Relaxed structures: P21/c Co2Al9(101) on P63/mmc Ti(0001)

2 cells of Co2Al9(101) on 19 of Ti(0001), with [11-1] along [7-810]; the film is strained by +2.7% and +1.7% in the plane and −1.3% along its normal. The learned potential PET-MAD placed the film on the substrate, for up to three pairs of terminations. DFT then relaxed up to 6 Å on each side of the interface, with the rest of the substrate held and the rest of the film rigid, and the same atoms of each slab alone.

The strained slab of P21/c Co2Al9(101) alone (90 Al and 20 Co atoms), relaxed in r2SCAN+rVV10:
110
Lattice="-1.465 -12.6873 0 10.255 -7.6124 0 0 0 24" pbc="T T F"
Al 1.061 -11.046 6.521
Al 6.921 -8.508 6.521
Al 4.922 -15.925 6.955
Co 2.478 -12.813 7.032
Co 8.338 -10.275 7.032
Al 0.527 -5.775 6.955
Al 4.77 -13.242 7.287
Al 0.917 -8.554 7.278
Al 6.777 -6.016 7.278
Al 0.375 -3.093 7.287
Al 3.496 -10.786 7.634
Al 9.356 -8.248 7.634
Al 2.232 -15.129 7.657
Al 8.785 -15.107 7.7
Al 8.092 -12.592 7.657
Al 4.39 -4.957 7.7
Al -1.213 -10.742 8.001
Al 4.647 -8.205 8.001
Al 0.396 -13.133 8.102
Al 6.256 -10.596 8.102
Co 6.542 -14.493 8.278
Co 2.147 -4.343 8.278
Al 6.846 -16.804 8.578
Al 2.45 -6.654 8.579
Co 2.582 -8.966 9.086
Co 8.442 -6.429 9.086
Al 2.911 -12.952 9.297
Al 8.771 -10.414 9.297
Al 1.049 -10.838 9.527
Al 6.909 -8.3 9.527
Al 4.624 -15.291 9.589
Al 0.229 -5.141 9.589
Al 5.819 -12.759 9.846
Al 1.424 -2.61 9.846
Al 0.306 -8.072 9.915
Al 6.166 -5.534 9.915
Al 7.812 -14.906 10.307
Al 4.312 -10.446 10.273
Al 10.172 -7.909 10.273
Al 3.417 -4.757 10.307
Al 8.464 -17.726 10.545
Al 4.069 -7.577 10.545
Co 0.857 -13.067 10.636
Co 6.717 -10.53 10.636
Al 2.404 -14.832 11.079
Al 8.264 -12.295 11.079
Co 3.966 -16.55 11.55
Al 2.186 -9.313 11.554
Al 8.046 -6.775 11.554
Co -0.429 -6.4 11.55
Al 6.378 -16.645 11.903
Al 2.729 -12.205 11.928
Al 8.589 -9.668 11.928
Al 1.983 -6.495 11.903
Al 0.119 -11.357 12.209
Al 5.979 -8.82 12.209
Al 4.881 -14.323 12.281
Al 0.486 -4.173 12.281
Al 6.082 -11.867 12.565
Al -0.521 -8.663 12.55
Al 5.339 -6.125 12.55
Al 1.687 -1.717 12.565
Co 8.127 -18.09 12.916
Al 7.821 -14.171 12.908
Co 3.732 -7.94 12.916
Al 3.426 -4.022 12.908
Al 3.936 -10.271 13.348
Al 9.796 -7.734 13.348
Al 4.473 -16.581 13.95
Co 4.162 -12.589 13.899
Al 0.078 -6.431 13.95
Co -0.233 -2.439 13.899
Al 1.719 -8.737 14.238
Al 7.579 -6.199 14.238
Al 2.546 -14.391 14.35
Al 8.406 -11.853 14.35
Al 7.433 -16.433 14.507
Al 3.038 -6.283 14.507
Al 1.939 -11.7 14.569
Al 7.799 -9.162 14.569
Al -0.615 -10.717 14.706
Al 5.245 -8.18 14.706
Al 5.863 -14.071 14.788
Al 1.468 -3.921 14.788
Al -0.155 -13.598 15.167
Al 5.705 -11.06 15.167
Co 8.246 -14.186 15.427
Co 3.851 -4.036 15.427
Al -0.446 -8.266 16.069
Al 5.414 -5.729 16.069
Co 1.096 -10.016 16.231
Co 6.956 -7.479 16.231
Al 4.215 -15.626 16.491
Al 4.122 -12.906 16.487
Al -0.18 -5.476 16.491
Al -0.273 -2.756 16.487
Al 3.342 -10.353 16.719
Al 9.202 -7.816 16.719
Al 6.669 -18.058 16.798
Al 2.274 -7.908 16.798
Al 7.233 -12.534 16.909
Al 2.838 -2.384 16.909
Al 6.907 -15.427 16.962
Al 2.512 -5.277 16.962
Al 1.49 -12.314 17.197
Al 7.35 -9.776 17.197
Al -0.781 -11.068 17.365
Co 5.439 -11.074 17.444
Al 5.079 -8.531 17.365
Co 1.044 -0.924 17.444
